Relaxed crystal structures

UFeAs2 (P4/nmm), relaxed in r2SCAN:
{"group": "P4/nmm", "origin": 2, "cell": {"a": 3.966, "c": 9.575}, "sites": [["U", "2c", 0.25, 0.25, 0.2634], ["Fe", "2a", 0.75, 0.25, 0], ["As", "2b", 0.75, 0.25, 0.5], ["As", "2c", 0.25, 0.25, 0.8374]]}

GdCuAs2 (P4/nmm), relaxed in r2SCAN:
{"group": "P4/nmm", "origin": 2, "cell": {"a": 3.904, "c": 9.984}, "sites": [["Gd", "2c", 0.25, 0.25, 0.2632], ["Cu", "2a", 0.75, 0.25, 0], ["As", "2b", 0.75, 0.25, 0.5], ["As", "2c", 0.25, 0.25, 0.8455]]}

UZnAs2 (P4/nmm), relaxed in r2SCAN:
{"group": "P4/nmm", "origin": 2, "cell": {"a": 4.088, "c": 9.744}, "sites": [["U", "2c", 0.25, 0.25, 0.2752], ["Zn", "2a", 0.75, 0.25, 0], ["As", "2b", 0.75, 0.25, 0.5], ["As", "2c", 0.25, 0.25, 0.8343]]}
